Relaxed surfaces of C3Ti4Ag9 (R-3m)

Miller indices refer to the conventional cell with roughly a = 3.0 Å, c = 90.1 Å. A slab's termination, or an adsorbate's site, needn't be the most stable one. Unless it was free, the lattice is the bulk crystal's, which may come from another functional.

A (0001) slab (9 Ag, 3 C and 4 Ti atoms), relaxed in PBEsol with the first 11 atoms held:
16
Lattice="2.9948 0 0 -1.4974 2.5936 0 0 0 42.279" pbc="T T F"
Ag 1.497 0.865 11.845
Ag 0 0 14.092
Ag 0 1.729 16.34
Ag 1.497 0.865 18.589
Ag 0 0 20.835
Ag 0 1.729 23.115
Ti 1.497 0.865 25.41
C 0 0 26.478
Ti 0 1.729 27.821
C 1.497 0.865 29.022
Ti 0 0 30.224
Ag 0 0 7.368
Ag 0 1.729 9.598
C 0 1.729 31.57
Ti 1.497 0.865 32.63
Ag 0 0 34.875

A (0001) slab (9 Ag, 3 C and 4 Ti atoms), relaxed in PBEsol with the first 12 atoms held:
16
Lattice="2.9948 0 0 -1.4974 2.5936 0 0 0 42.3131" pbc="T T F"
Ag 1.497 0.865 11.846
Ag 0 0 14.094
Ag 0 1.729 16.342
Ag 1.497 0.865 18.589
Ag 0 0 20.869
Ti 0 1.729 23.163
C 1.497 0.865 24.232
Ti 0 0 25.574
C 0 1.729 26.776
Ti 1.497 0.865 27.977
C 0 0 29.319
Ti 0 1.729 30.388
Ag 0 0 7.37
Ag 0 1.729 9.599
Ag 1.497 0.865 32.669
Ag 0 0 34.926
